Relaxed structures from a DFT study of a vacancy of N at the 180° domain wall on (21-30) in wurtzite AlN

They can include metastable forms and reference structures, such as a clean host or a free molecule. Learned potentials proposed many of the starting structures, and made any amorphous part.

The defect with the wall at one place (Al108N107, charge +1), relaxed in r2SCAN+rVV10:
215
Lattice="9.9454 0 0 0 8.2116 0 -0.0002 2.931 27.5021" pbc="T T T"
N 2.636 0.239 0.372
N 7.609 0.239 0.372
Al 4.551 0.251 0.386
Al 9.524 0.251 0.385
N 0.149 1.983 0.711
Al 2.065 1.969 0.721
N 5.122 1.983 0.712
Al 7.037 1.969 0.722
N 2.632 5.525 1.394
Al 4.553 5.528 1.409
N 7.605 5.525 1.394
Al 9.526 5.528 1.408
N 0.163 7.278 1.709
Al 2.05 7.271 1.706
N 5.136 7.278 1.709
Al 7.023 7.271 1.706
N 2.647 2.588 2.388
Al 4.538 2.587 2.388
N 7.62 2.588 2.388
Al 9.51 2.587 2.388
N 0.161 4.34 2.727
Al 2.053 4.345 2.724
N 5.134 4.34 2.727
Al 7.026 4.345 2.724
N 2.643 7.865 3.4
Al 4.54 7.867 3.409
N 7.616 7.865 3.4
Al 9.513 7.867 3.409
N 0.157 1.413 3.742
Al 2.055 1.411 3.745
N 5.13 1.414 3.742
Al 7.028 1.411 3.745
N 2.644 4.929 4.418
Al 4.541 4.929 4.423
N 7.617 4.929 4.418
Al 9.514 4.928 4.423
N 0.158 6.689 4.755
Al 2.057 6.689 4.755
N 5.13 6.689 4.755
Al 7.029 6.689 4.755
N 2.644 1.998 5.438
Al 4.543 1.997 5.439
N 7.617 1.998 5.438
Al 9.516 1.997 5.439
N 0.158 3.758 5.775
Al 2.054 3.758 5.77
N 5.131 3.758 5.775
Al 7.027 3.758 5.77
Al 4.542 7.276 6.448
Al 9.514 7.276 6.448
N 2.644 7.273 6.451
N 7.616 7.273 6.451
N 0.157 0.822 6.793
Al 2.054 0.819 6.785
N 5.13 0.822 6.793
Al 7.026 0.819 6.785
N 2.648 4.346 7.466
Al 4.539 4.342 7.469
N 7.621 4.346 7.466
Al 9.512 4.342 7.469
N 0.161 6.098 7.805
Al 2.051 6.1 7.805
N 5.133 6.098 7.805
Al 7.024 6.1 7.805
N 2.649 1.409 8.485
Al 4.536 1.415 8.488
N 7.622 1.409 8.484
Al 9.509 1.415 8.488
N 0.146 3.161 8.799
Al 2.066 3.158 8.785
N 5.119 3.161 8.799
Al 7.039 3.158 8.785
N 2.635 6.704 9.481
Al 4.551 6.717 9.472
N 7.608 6.704 9.48
Al 9.524 6.717 9.472
N 0.149 8.447 9.823
Al 2.065 8.435 9.809
N 5.122 8.447 9.822
Al 7.037 8.435 9.808
Al 0.249 3.769 10.569
N 2.163 3.758 10.573
Al 5.222 3.77 10.569
N 7.136 3.758 10.572
Al 2.736 5.488 10.905
N 4.651 5.501 10.912
Al 7.708 5.488 10.905
N 9.624 5.501 10.912
Al 0.249 9.047 11.594
N 2.168 9.043 11.596
Al 5.221 9.047 11.593
N 7.142 9.043 11.595
Al 2.753 2.578 11.89
N 4.639 2.585 11.909
Al 7.725 2.578 11.889
N 9.612 2.585 11.911
Al 0.267 6.105 12.571
N 2.157 6.107 12.588
Al 5.239 6.106 12.571
N 7.13 6.107 12.587
Al 2.752 7.863 12.91
N 4.643 7.859 12.929
Al 7.723 7.863 12.908
N 9.615 7.858 12.932
Al 0.267 3.174 13.592
N 2.163 3.171 13.601
Al 5.239 3.175 13.592
N 7.136 3.171 13.6
Al 2.754 4.928 13.927
N 4.65 4.933 13.941
Al 7.723 4.929 13.927
N 9.622 4.933 13.943
N 2.163 8.447 14.623
N 7.138 8.447 14.621
Al 0.27 8.453 14.606
Al 5.24 8.45 14.609
Al 2.755 1.998 14.942
Al 7.723 1.998 14.941
N 4.652 1.998 14.956
N 9.624 1.998 14.959
Al 0.275 5.515 15.617
N 2.167 5.517 15.634
Al 5.24 5.516 15.621
N 7.138 5.517 15.633
Al 2.759 7.273 15.958
N 4.655 7.277 15.976
Al 7.723 7.273 15.954
N 9.623 7.27 15.983
Al 0.274 2.584 16.635
Al 5.242 2.583 16.638
N 7.143 2.584 16.65
N 2.167 2.585 16.652
Al 2.761 4.345 16.974
N 4.656 4.344 16.99
Al 7.724 4.343 16.971
N 9.625 4.352 16.992
Al 0.283 7.894 17.625
N 2.159 7.859 17.673
Al 5.24 7.866 17.656
N 7.158 7.863 17.666
Al 2.763 9.63 18.002
N 4.658 9.62 18.002
Al 7.725 9.633 18.002
N 9.627 9.619 18.01
Al 0.282 4.891 18.669
N 2.159 4.942 18.68
Al 5.241 4.926 18.676
N 7.158 4.932 18.678
Al 2.769 6.692 19.018
N 4.667 6.691 19.018
Al 7.654 6.691 19.017
Al 0.28 10.213 19.697
N 2.17 10.214 19.694
Al 5.243 10.21 19.696
N 7.143 10.212 19.694
Al 2.763 3.76 20.042
N 4.658 3.76 20.029
Al 7.726 3.756 20.044
N 9.626 3.768 20.032
N 2.159 7.276 20.699
Al 5.24 7.279 20.719
N 7.158 7.277 20.708
Al 0.284 7.295 20.761
N 4.657 9.035 21.047
N 9.625 9.037 21.037
Al 2.761 9.045 21.055
Al 7.724 9.046 21.056
Al 0.276 4.34 21.737
N 2.168 4.344 21.723
Al 5.241 4.342 21.734
N 7.139 4.344 21.723
Al 2.76 6.098 22.076
N 4.655 6.105 22.06
Al 7.723 6.096 22.078
N 9.623 6.101 22.051
N 2.165 9.62 22.738
N 7.14 9.621 22.74
Al 0.269 9.625 22.76
Al 5.239 9.622 22.755
Al 2.757 3.17 23.088
N 4.652 3.171 23.076
Al 7.724 3.17 23.088
N 9.623 3.171 23.073
Al 0.269 6.691 23.772
N 2.163 6.686 23.751
Al 5.239 6.69 23.768
N 7.138 6.686 23.753
Al 2.755 8.445 24.103
N 4.651 8.447 24.096
Al 7.725 8.445 24.103
N 9.623 8.446 24.092
Al 0.266 3.754 24.787
N 2.157 3.759 24.767
Al 5.238 3.755 24.787
N 7.13 3.759 24.768
Al 2.754 5.512 25.124
N 4.644 5.512 25.107
Al 7.724 5.512 25.125
N 9.616 5.511 25.104
Al 0.267 9.04 25.807
N 2.153 9.033 25.785
Al 5.239 9.041 25.807
N 7.126 9.033 25.786
Al 2.736 10.782 26.102
N 4.655 10.786 26.101
Al 7.707 10.783 26.103
N 9.627 10.786 26.099
Al 0.25 6.129 26.79
N 2.164 6.117 26.782
Al 5.223 6.13 26.791
N 7.138 6.116 26.783
Al 2.736 7.848 27.126
Al 7.708 7.848 27.127
N 4.65 7.86 27.123
N 9.622 7.86 27.122

The defect with the wall at one place (Al108N107, charge +1), relaxed in r2SCAN+rVV10:
215
Lattice="9.9454 0 0 0 8.2116 0 -0.0002 2.931 27.5021" pbc="T T T"
N 2.649 0.239 0.379
N 7.622 0.239 0.379
Al 4.563 0.251 0.376
Al 9.536 0.251 0.376
N 0.162 1.983 0.719
Al 2.077 1.97 0.711
N 5.134 1.983 0.718
Al 7.049 1.97 0.712
N 2.644 5.525 1.401
Al 4.564 5.529 1.4
N 7.618 5.525 1.403
Al 9.537 5.528 1.4
N 0.174 7.278 1.717
Al 2.061 7.271 1.696
N 5.146 7.278 1.716
Al 7.033 7.271 1.696
N 2.656 2.589 2.394
Al 4.547 2.587 2.378
N 7.629 2.588 2.394
Al 9.519 2.587 2.378
N 0.171 4.34 2.739
Al 2.063 4.344 2.715
N 5.143 4.341 2.735
Al 7.034 4.345 2.716
N 2.65 7.864 3.407
Al 4.547 7.867 3.399
N 7.624 7.864 3.408
Al 9.519 7.867 3.398
N 0.165 1.414 3.75
Al 2.063 1.41 3.733
N 5.136 1.414 3.747
Al 7.033 1.41 3.733
N 2.648 4.929 4.427
Al 4.546 4.932 4.415
N 7.624 4.929 4.43
Al 9.517 4.934 4.412
Al 2.064 6.691 4.748
Al 7.032 6.691 4.749
N 0.163 6.691 4.766
N 5.135 6.691 4.762
N 2.649 1.998 5.44
Al 4.547 1.998 5.428
N 7.62 1.998 5.44
Al 9.512 1.996 5.423
N 0.164 3.751 5.79
Al 2.064 3.754 5.761
N 5.132 3.759 5.783
Al 7.028 3.754 5.764
Al 4.545 7.276 6.445
Al 9.513 7.277 6.442
N 2.644 7.277 6.456
N 7.621 7.278 6.458
N 0.163 0.834 6.799
Al 2.063 0.825 6.777
N 5.131 0.826 6.796
Al 7.027 0.826 6.78
Al 9.504 4.375 7.432
N 2.63 4.345 7.472
Al 4.548 4.348 7.462
N 7.628 4.34 7.479
N 0.161 6.1 7.817
Al 2.062 6.114 7.808
N 5.129 6.102 7.808
Al 7.025 6.112 7.808
N 2.629 1.414 8.484
Al 4.547 1.407 8.482
N 7.628 1.423 8.486
Al 9.504 1.372 8.476
Al 2.137 3.173 8.823
N 5.12 3.172 8.824
Al 7.019 3.173 8.824
N 2.644 6.694 9.499
Al 4.545 6.691 9.502
N 7.617 6.696 9.499
Al 9.508 6.694 9.503
Al 2.062 8.449 9.85
N 0.161 8.461 9.838
N 5.13 8.453 9.835
Al 7.025 8.452 9.848
N 2.63 3.758 10.513
Al 4.548 3.76 10.525
N 7.628 3.757 10.505
Al 9.503 3.776 10.566
N 0.162 5.517 10.843
Al 2.063 5.528 10.861
N 5.13 5.516 10.852
Al 7.026 5.526 10.86
N 2.648 9.037 11.529
Al 4.546 9.035 11.539
N 7.619 9.037 11.529
Al 9.511 9.033 11.543
N 0.164 2.583 11.856
Al 2.063 2.578 11.884
N 5.132 2.587 11.865
Al 7.027 2.579 11.881
N 2.647 6.103 12.545
N 7.622 6.102 12.543
Al 4.547 6.104 12.56
Al 9.517 6.106 12.565
N 0.164 7.864 12.878
Al 2.062 7.864 12.893
N 5.135 7.864 12.882
Al 7.03 7.863 12.893
N 2.649 3.168 13.559
Al 4.548 3.172 13.573
N 7.623 3.168 13.556
Al 9.518 3.172 13.577
N 0.164 4.928 13.897
Al 2.061 4.926 13.908
N 5.136 4.929 13.901
Al 7.031 4.926 13.908
Al 4.547 8.448 14.592
Al 9.519 8.447 14.592
N 2.656 8.452 14.573
N 7.629 8.452 14.572
N 0.17 1.993 14.909
Al 2.061 1.993 14.93
N 5.142 1.994 14.913
Al 7.032 1.993 14.929
N 2.659 5.515 15.591
Al 4.546 5.522 15.612
N 7.633 5.515 15.59
Al 9.518 5.522 15.612
N 0.158 7.267 15.905
Al 2.078 7.264 15.908
N 5.13 7.268 15.906
Al 7.05 7.264 15.908
N 2.647 2.598 16.589
Al 4.562 2.611 16.596
N 7.621 2.598 16.587
Al 9.535 2.611 16.595
N 0.162 4.341 16.927
Al 2.077 4.33 16.932
N 5.135 4.342 16.929
Al 7.049 4.33 16.932
Al 0.261 7.875 17.693
N 2.176 7.863 17.679
Al 5.234 7.876 17.693
N 7.149 7.864 17.679
Al 2.748 9.594 18.03
N 4.663 9.608 18.02
Al 7.72 9.594 18.029
N 9.636 9.607 18.019
Al 0.259 4.941 18.716
N 2.179 4.938 18.702
Al 5.232 4.941 18.716
N 7.152 4.938 18.702
Al 2.762 6.684 19.014
N 4.649 6.691 19.017
Al 7.735 6.684 19.014
N 9.621 6.69 19.016
Al 0.274 10.211 19.696
N 2.165 10.212 19.696
Al 5.247 10.211 19.696
N 7.138 10.213 19.695
Al 2.759 3.757 20.032
N 4.65 3.753 20.035
Al 7.732 3.758 20.032
N 9.623 3.753 20.034
Al 0.272 7.28 20.716
N 2.169 7.278 20.708
Al 5.245 7.28 20.717
N 7.141 7.278 20.708
N 9.627 9.038 21.05
Al 2.757 9.035 21.053
N 4.654 9.038 21.05
Al 7.729 9.035 21.053
Al 0.271 4.341 21.731
N 2.167 4.341 21.726
Al 5.244 4.341 21.731
N 7.14 4.341 21.726
Al 2.755 6.102 22.063
N 4.654 6.102 22.063
Al 7.728 6.102 22.063
N 9.627 6.102 22.063
Al 0.269 9.622 22.746
N 2.168 9.622 22.746
Al 5.241 9.622 22.747
N 7.14 9.622 22.746
Al 2.757 3.171 23.078
N 4.654 3.171 23.083
Al 7.73 3.171 23.078
N 9.626 3.17 23.083
Al 0.27 6.688 23.756
N 2.168 6.686 23.759
Al 5.243 6.688 23.756
N 7.141 6.686 23.759
Al 2.758 8.444 24.093
N 4.655 8.446 24.101
Al 7.731 8.444 24.093
N 9.628 8.446 24.102
Al 0.273 3.754 24.778
N 2.164 3.759 24.774
Al 5.245 3.755 24.777
N 7.137 3.759 24.775
Al 2.76 5.513 25.113
N 4.651 5.511 25.113
Al 7.733 5.513 25.114
N 9.624 5.511 25.113
Al 0.276 9.039 25.796
N 2.162 9.033 25.793
Al 5.248 9.039 25.796
N 7.135 9.033 25.793
Al 2.746 10.782 26.093
N 4.666 10.785 26.107
Al 7.718 10.783 26.094
N 9.639 10.785 26.107
Al 0.261 6.13 26.78
N 2.177 6.116 26.789
Al 5.234 6.13 26.78
N 7.149 6.116 26.789
Al 2.748 7.848 27.117
Al 7.72 7.848 27.118
N 4.662 7.86 27.13
N 9.635 7.86 27.131

The defect with the wall at one place (Al108N107, charge +1), relaxed in r2SCAN+rVV10:
215
Lattice="9.9454 0 0 0 8.2116 0 -0.0002 2.931 27.5021" pbc="T T T"
N 2.64 0.24 0.374
N 7.613 0.24 0.374
Al 4.554 0.252 0.38
Al 9.527 0.251 0.38
N 0.153 1.983 0.715
Al 2.068 1.97 0.716
N 5.126 1.983 0.715
Al 7.041 1.97 0.716
N 2.636 5.526 1.397
Al 4.556 5.529 1.403
N 7.609 5.526 1.397
Al 9.529 5.529 1.403
N 0.167 7.278 1.712
Al 2.053 7.272 1.7
N 5.14 7.278 1.712
Al 7.026 7.272 1.7
N 2.651 2.589 2.39
Al 4.541 2.587 2.382
N 7.623 2.589 2.39
Al 9.514 2.587 2.383
N 0.165 4.341 2.729
Al 2.056 4.345 2.718
N 5.138 4.341 2.729
Al 7.029 4.345 2.718
N 2.647 7.866 3.403
Al 4.543 7.868 3.403
N 7.619 7.866 3.403
Al 9.516 7.868 3.403
N 0.161 1.414 3.745
Al 2.058 1.412 3.74
N 5.133 1.414 3.745
Al 7.031 1.412 3.739
N 2.647 4.93 4.42
Al 4.544 4.929 4.417
N 7.62 4.93 4.42
Al 9.516 4.929 4.418
Al 2.06 6.69 4.75
Al 7.032 6.69 4.749
N 0.161 6.689 4.759
N 5.133 6.69 4.758
N 2.646 1.999 5.44
Al 4.545 1.998 5.432
N 7.62 1.999 5.44
Al 9.518 1.998 5.433
N 0.161 3.759 5.778
Al 2.057 3.759 5.764
N 5.133 3.759 5.777
Al 7.029 3.759 5.763
Al 4.544 7.277 6.442
Al 9.517 7.276 6.443
N 2.646 7.274 6.454
N 7.619 7.274 6.453
N 0.159 0.822 6.796
Al 2.056 0.82 6.779
N 5.132 0.823 6.795
Al 7.028 0.82 6.778
N 2.65 4.348 7.468
Al 4.541 4.344 7.463
N 7.623 4.348 7.468
Al 9.513 4.342 7.464
N 0.163 6.099 7.811
Al 2.054 6.101 7.801
N 5.135 6.1 7.808
Al 7.025 6.1 7.799
N 2.651 1.409 8.486
Al 4.538 1.416 8.482
N 7.625 1.41 8.485
Al 9.51 1.417 8.482
N 0.148 3.163 8.802
Al 2.07 3.159 8.778
N 5.119 3.163 8.8
Al 7.038 3.158 8.777
N 2.636 6.704 9.486
Al 4.553 6.721 9.467
N 7.611 6.703 9.483
Al 9.522 6.723 9.465
Al 2.069 8.438 9.806
Al 7.038 8.438 9.803
N 0.15 8.45 9.828
N 5.125 8.45 9.823
Al 0.258 3.769 10.563
N 2.167 3.759 10.572
Al 5.224 3.77 10.566
N 7.139 3.758 10.571
Al 2.746 5.486 10.9
N 4.658 5.505 10.914
Al 7.705 5.486 10.897
N 9.621 5.496 10.923
N 2.168 9.047 11.599
Al 5.225 9.048 11.592
N 7.149 9.045 11.594
Al 0.254 9.051 11.592
Al 2.759 2.581 11.887
N 4.644 2.587 11.912
Al 7.724 2.579 11.883
N 9.613 2.597 11.916
Al 0.286 6.145 12.534
N 2.153 6.105 12.592
Al 5.239 6.111 12.572
N 7.148 6.109 12.587
Al 2.76 7.874 12.919
N 4.649 7.859 12.925
Al 7.722 7.875 12.919
N 9.617 7.858 12.934
Al 0.279 3.142 13.596
N 2.157 3.186 13.599
Al 5.238 3.171 13.599
N 7.155 3.175 13.597
Al 2.765 4.934 13.939
N 4.664 4.935 13.938
Al 7.647 4.932 13.938
Al 0.278 8.453 14.621
N 2.167 8.455 14.615
Al 5.241 8.45 14.62
N 7.14 8.452 14.615
N 4.655 2.001 14.948
Al 2.758 2.001 14.96
Al 7.721 1.997 14.962
N 9.623 2.009 14.952
N 2.157 5.517 15.619
Al 5.237 5.52 15.639
N 7.155 5.518 15.628
Al 0.281 5.534 15.679
Al 2.759 7.286 15.975
N 4.654 7.276 15.968
Al 7.722 7.287 15.976
N 9.623 7.276 15.957
N 2.167 2.585 16.644
N 7.138 2.585 16.644
Al 0.275 2.581 16.658
Al 5.239 2.584 16.654
Al 2.758 4.339 16.996
N 4.654 4.347 16.98
Al 7.722 4.337 16.998
N 9.622 4.342 16.971
Al 0.27 7.865 17.678
N 2.164 7.861 17.657
Al 5.24 7.864 17.674
N 7.139 7.862 17.659
Al 2.755 9.621 18.011
N 4.651 9.623 17.997
Al 7.723 9.622 18.011
N 9.622 9.622 17.994
Al 0.269 4.932 18.693
N 2.163 4.93 18.671
Al 5.239 4.931 18.689
N 7.138 4.93 18.674
Al 2.754 6.69 19.026
N 4.65 6.69 19.014
Al 7.723 6.689 19.027
N 9.622 6.689 19.011
Al 0.265 10.207 19.704
N 2.162 10.208 19.691
Al 5.237 10.208 19.704
N 7.135 10.208 19.692
Al 2.752 3.755 20.04
N 4.649 3.757 20.028
Al 7.722 3.755 20.041
N 9.62 3.756 20.025
Al 0.264 7.276 20.719
N 2.161 7.275 20.707
Al 5.237 7.276 20.72
N 7.135 7.275 20.708
N 4.648 9.035 21.047
N 9.62 9.035 21.046
Al 2.75 9.035 21.057
Al 7.722 9.035 21.058
Al 0.263 4.342 21.733
N 2.16 4.343 21.721
Al 5.235 4.343 21.733
N 7.133 4.343 21.722
Al 2.749 6.101 22.071
N 4.647 6.101 22.062
Al 7.722 6.101 22.071
N 9.619 6.101 22.061
N 2.16 9.621 22.742
N 7.133 9.622 22.742
Al 0.261 9.621 22.751
Al 5.234 9.621 22.751
Al 2.75 3.17 23.082
N 4.646 3.171 23.078
Al 7.722 3.17 23.083
N 9.619 3.17 23.077
Al 0.262 6.688 23.762
N 2.16 6.686 23.756
Al 5.235 6.689 23.762
N 7.133 6.686 23.757
Al 2.75 8.444 24.098
N 4.647 8.446 24.098
Al 7.723 8.444 24.099
N 9.619 8.446 24.097
Al 0.264 3.755 24.781
N 2.155 3.759 24.77
Al 5.237 3.755 24.781
N 7.128 3.759 24.77
Al 2.752 5.512 25.119
N 4.643 5.511 25.11
Al 7.725 5.512 25.119
N 9.615 5.511 25.11
Al 0.267 9.04 25.8
N 2.153 9.033 25.788
Al 5.24 9.04 25.8
N 7.126 9.033 25.789
Al 2.736 10.783 26.097
N 4.656 10.786 26.103
Al 7.709 10.783 26.098
N 9.629 10.786 26.102
Al 0.252 6.13 26.785
N 2.167 6.117 26.786
Al 5.225 6.13 26.785
N 7.14 6.117 26.786
Al 2.738 7.848 27.121
Al 7.711 7.848 27.121
N 4.653 7.86 27.125
N 9.626 7.86 27.125

The defect with the wall at one place (Al108N107, charge +1), relaxed in r2SCAN+rVV10:
215
Lattice="9.9454 0 0 0 8.2116 0 -0.0002 2.931 27.5021" pbc="T T T"
N 2.64 0.24 0.375
N 7.613 0.24 0.374
Al 4.555 0.252 0.38
Al 9.528 0.251 0.38
N 0.153 1.983 0.714
Al 2.068 1.97 0.716
N 5.126 1.983 0.714
Al 7.041 1.97 0.716
N 2.637 5.526 1.397
Al 4.557 5.529 1.403
N 7.61 5.526 1.397
Al 9.53 5.529 1.403
N 0.167 7.278 1.712
Al 2.054 7.272 1.701
N 5.14 7.278 1.712
Al 7.027 7.272 1.7
N 2.651 2.589 2.39
Al 4.541 2.588 2.382
N 7.624 2.589 2.389
Al 9.514 2.587 2.382
N 0.165 4.341 2.73
Al 2.057 4.345 2.72
N 5.138 4.341 2.73
Al 7.029 4.345 2.719
N 2.647 7.865 3.404
Al 4.543 7.867 3.403
N 7.62 7.865 3.403
Al 9.516 7.867 3.404
N 0.161 1.414 3.743
Al 2.058 1.411 3.738
N 5.134 1.414 3.743
Al 7.031 1.411 3.737
N 2.647 4.929 4.423
Al 4.544 4.93 4.418
N 7.62 4.929 4.421
Al 9.516 4.93 4.418
Al 7.032 6.69 4.749
N 0.161 6.689 4.76
Al 2.06 6.69 4.752
N 5.133 6.69 4.76
N 2.647 1.998 5.438
Al 4.545 1.998 5.429
N 7.62 1.998 5.436
Al 9.518 1.997 5.429
N 0.161 3.756 5.777
Al 2.059 3.757 5.768
N 5.133 3.757 5.777
Al 7.031 3.757 5.766
Al 4.545 7.276 6.447
Al 9.518 7.276 6.447
N 2.646 7.276 6.457
N 7.619 7.276 6.454
N 0.16 0.825 6.793
Al 2.057 0.825 6.779
N 5.132 0.825 6.792
Al 7.029 0.824 6.777
N 2.645 4.341 7.472
Al 4.543 4.344 7.459
N 7.618 4.341 7.47
Al 9.516 4.343 7.458
N 0.159 6.101 7.816
Al 2.056 6.098 7.797
N 5.129 6.102 7.813
Al 7.026 6.099 7.791
N 2.649 1.413 8.485
Al 4.54 1.41 8.478
N 7.622 1.413 8.482
Al 9.513 1.409 8.477
N 0.164 3.165 8.824
Al 2.055 3.167 8.817
N 5.134 3.166 8.824
Al 7.023 3.165 8.811
N 2.648 6.686 9.511
Al 4.537 6.696 9.5
N 7.623 6.69 9.498
Al 9.505 6.699 9.496
N 0.146 8.442 9.82
Al 2.069 8.438 9.799
N 5.118 8.441 9.816
Al 7.037 8.438 9.793
N 2.637 3.772 10.501
Al 4.555 3.786 10.485
N 7.609 3.768 10.493
Al 9.519 3.783 10.476
N 0.141 5.511 10.848
Al 2.062 5.499 10.825
N 5.13 5.517 10.842
Al 7.041 5.5 10.808
Al 0.253 9.047 11.582
N 2.163 9.039 11.594
Al 5.222 9.048 11.583
N 7.139 9.037 11.587
Al 2.743 2.557 11.919
N 4.656 2.571 11.931
Al 7.704 2.556 11.912
N 9.622 2.576 11.931
Al 0.238 6.129 12.599
N 2.144 6.107 12.626
Al 5.227 6.117 12.606
N 7.174 6.109 12.601
Al 2.754 7.862 12.915
N 4.643 7.859 12.922
Al 7.724 7.87 12.912
N 9.611 7.865 12.935
Al 0.28 3.133 13.584
N 2.15 3.189 13.604
Al 5.24 3.171 13.593
N 7.15 3.179 13.6
Al 2.764 4.936 13.934
N 4.657 4.93 13.938
Al 7.662 4.933 13.93
Al 0.278 8.46 14.619
N 2.167 8.459 14.613
Al 5.239 8.455 14.616
N 7.138 8.455 14.61
N 4.655 2.004 14.95
Al 2.759 2.002 14.964
Al 7.721 1.997 14.965
N 9.622 2.016 14.953
N 2.16 5.516 15.623
Al 5.241 5.519 15.639
N 7.16 5.516 15.623
Al 0.29 5.543 15.696
Al 2.76 7.288 15.972
N 4.657 7.275 15.964
Al 7.721 7.288 15.971
N 9.623 7.281 15.956
N 2.168 2.587 16.646
N 7.139 2.586 16.645
Al 0.276 2.584 16.658
Al 5.241 2.584 16.654
Al 2.761 4.34 16.997
N 4.657 4.348 16.98
Al 7.723 4.339 16.997
N 9.623 4.345 16.973
Al 0.271 7.87 17.678
N 2.165 7.863 17.656
Al 5.241 7.864 17.671
N 7.14 7.862 17.656
Al 2.756 9.622 18.012
N 4.652 9.623 17.997
Al 7.724 9.623 18.011
N 9.623 9.625 17.994
Al 0.27 4.933 18.696
N 2.164 4.931 18.672
Al 5.241 4.932 18.689
N 7.139 4.931 18.673
Al 2.755 6.691 19.025
N 4.652 6.691 19.013
Al 7.725 6.691 19.025
N 9.624 6.691 19.01
Al 0.267 10.209 19.704
N 2.163 10.209 19.691
Al 5.238 10.209 19.704
N 7.136 10.209 19.692
Al 2.753 3.756 20.041
N 4.65 3.758 20.028
Al 7.723 3.756 20.041
N 9.621 3.757 20.026
Al 0.265 7.277 20.719
N 2.162 7.276 20.706
Al 5.238 7.277 20.719
N 7.136 7.277 20.706
N 4.649 9.036 21.047
N 9.621 9.036 21.046
Al 2.751 9.036 21.057
Al 7.723 9.036 21.057
Al 0.264 4.343 21.733
N 2.161 4.343 21.721
Al 5.236 4.343 21.733
N 7.134 4.344 21.722
Al 2.75 6.102 22.07
N 4.648 6.102 22.061
Al 7.723 6.103 22.071
N 9.62 6.102 22.06
N 2.161 9.622 22.742
N 7.134 9.622 22.742
Al 0.262 9.622 22.751
Al 5.235 9.622 22.751
Al 2.751 3.171 23.083
N 4.647 3.171 23.078
Al 7.723 3.171 23.083
N 9.62 3.171 23.077
Al 0.263 6.689 23.762
N 2.161 6.686 23.756
Al 5.236 6.689 23.762
N 7.133 6.686 23.756
Al 2.751 8.444 24.098
N 4.647 8.447 24.097
Al 7.724 8.444 24.098
N 9.62 8.447 24.097
Al 0.265 3.755 24.781
N 2.156 3.76 24.77
Al 5.237 3.755 24.781
N 7.129 3.76 24.77
Al 2.753 5.513 25.119
N 4.643 5.512 25.11
Al 7.725 5.513 25.119
N 9.616 5.511 25.109
Al 0.268 9.04 25.8
N 2.154 9.034 25.788
Al 5.24 9.04 25.801
N 7.127 9.034 25.788
Al 2.737 10.783 26.098
N 4.657 10.786 26.103
Al 7.71 10.783 26.097
N 9.63 10.786 26.102
Al 0.253 6.13 26.784
N 2.168 6.117 26.785
Al 5.225 6.13 26.785
N 7.141 6.117 26.785
Al 2.739 7.849 27.121
Al 7.712 7.849 27.121
N 4.653 7.861 27.125
N 9.626 7.86 27.125
